Relaxed crystal structures

Cu6VWSe8 (F-43m), relaxed in r2SCAN+rVV10:
{"group": "F-43m", "cell": {"a": 11.128}, "sites": [["Cu", "24f", 0.2507, 0, 0], ["V", "4a", 0, 0, 0], ["W", "4b", 0.5, 0.5, 0.5], ["Se", "16e", 0.124, 0.124, 0.124], ["Se", "16e", 0.6244, 0.6244, 0.6244]]}

Cu4MnSe4 (I-42m), relaxed in r2SCAN+rVV10:
{"group": "I-42m", "cell": {"a": 5.533, "c": 11.21}, "sites": [["Cu", "4c", 0, 0.5, 0], ["Cu", "4e", 0, 0, 0.2416], ["Mn", "2a", 0, 0, 0], ["Se", "8i", 0.2427, 0.2427, 0.3736]]}

Cu2MnSiSe4 (Pmn21), relaxed in r2SCAN+rVV10:
{"group": "Pmn2_1", "cell": {"a": 7.867, "b": 6.72, "c": 6.473}, "sites": [["Cu", "4b", 0.2521, 0.177, 0], ["Mn", "2a", 0, 0.6547, 0.0107], ["Si", "2a", 0, 0.3255, 0.51], ["Se", "2a", 0, 0.3083, 0.1554], ["Se", "2a", 0, 0.6495, 0.6194], ["Se", "4b", 0.2349, 0.16, 0.6321]]}

Cu6MnWSe8 (P-4m2), relaxed in r2SCAN+rVV10:
{"group": "P-4m2", "cell": {"a": 7.82, "c": 5.537}, "sites": [["Cu", "1a", 0, 0, 0], ["Cu", "1b", 0.5, 0.5, 0], ["Cu", "4i", 0.2511, 0.2511, 0.5], ["Mn", "1c", 0.5, 0.5, 0.5], ["W", "1d", 0, 0, 0.5], ["Se", "4j", 0.2509, 0, 0.2504], ["Se", "4k", 0.2457, 0.5, 0.2463]]}

RbCuMnSe2 (I-4m2), relaxed in r2SCAN+rVV10:
{"group": "I-4m2", "cell": {"a": 4.07, "c": 14.103}, "sites": [["Rb", "2a", 0, 0, 0], ["Cu", "2c", 0, 0.5, 0.25], ["Mn", "2d", 0, 0.5, 0.75], ["Se", "4e", 0, 0, 0.3547]]}

CuMnInSe3 (Cm), relaxed in r2SCAN+rVV10:
{"group": "Cm", "cell": {"a": 13.602, "b": 4.104, "c": 5.775, "beta": 115.13}, "sites": [["Cu", "2a", 0, 0, 0], ["Mn", "2a", 0.3407, 0, 0.3521], ["In", "2a", 0.6657, 0, 0.6893], ["Se", "2a", 0.1631, 0, 0.402], ["Se", "2a", 0.4975, 0, 0.7837], ["Se", "2a", 0.8455, 0, 0.1049]]}

CuMnInSe3 (C2221), relaxed in r2SCAN+rVV10:
{"group": "C222_1", "cell": {"a": 5.77, "b": 17.446, "c": 5.786}, "sites": [["Mn", "4b", 0, 0.2502, 0.25], ["Cu", "4b", 0, 0.5828, 0.25], ["In", "4b", 0, 0.917, 0.25], ["Se", "4a", 0.7199, 0, 0], ["Se", "8c", 0.264, 0.8338, 0.9855]]}

Cu6MnWSe8 (F-43m), relaxed in r2SCAN+rVV10:
{"group": "F-43m", "cell": {"a": 11.069}, "sites": [["Cu", "24f", 0.249, 0, 0], ["Mn", "4a", 0, 0, 0], ["W", "4b", 0.5, 0.5, 0.5], ["Se", "16e", 0.1269, 0.1269, 0.1269], ["Se", "16e", 0.6249, 0.6249, 0.6249]]}
